Relaxed crystal structures

Ag2ZnI4 (Pmn21), relaxed in r2SCAN+rVV10:
{"group": "Pmn2_1", "cell": {"a": 8.818, "b": 7.616, "c": 7.245}, "sites": [["Ag", "4b", 0.2451, 0.183, 0], ["Zn", "2a", 0, 0.6759, 0.0071], ["I", "2a", 0, 0.3639, 0.1618], ["I", "2a", 0, 0.6406, 0.6485], ["I", "4b", 0.2525, 0.8264, 0.1117]]}

Ag4I3Br (Pm-3m), relaxed in r2SCAN+rVV10:
{"group": "Pm-3m", "cell": {"a": 5.992}, "sites": [["Br", "1a", 0, 0, 0], ["I", "3c", 0, 0.5, 0.5], ["Ag", "1b", 0.5, 0.5, 0.5], ["Ag", "3d", 0.5, 0, 0]]}

Ag3AuI4 (Pm-3m), relaxed in r2SCAN+rVV10:
{"group": "Pm-3m", "cell": {"a": 6.038}, "sites": [["Au", "1a", 0, 0, 0], ["Ag", "3c", 0, 0.5, 0.5], ["I", "1b", 0.5, 0.5, 0.5], ["I", "3d", 0.5, 0, 0]]}

Ag3GaI4 (Pm-3m), relaxed in r2SCAN+rVV10:
{"group": "Pm-3m", "cell": {"a": 6.146}, "sites": [["Ga", "1a", 0, 0, 0], ["Ag", "3c", 0, 0.5, 0.5], ["I", "1b", 0.5, 0.5, 0.5], ["I", "3d", 0.5, 0, 0]]}

Ag4I3Cl (Pm-3m), relaxed in r2SCAN+rVV10:
{"group": "Pm-3m", "cell": {"a": 5.949}, "sites": [["Cl", "1a", 0, 0, 0], ["I", "3c", 0, 0.5, 0.5], ["Ag", "1b", 0.5, 0.5, 0.5], ["Ag", "3d", 0.5, 0, 0]]}
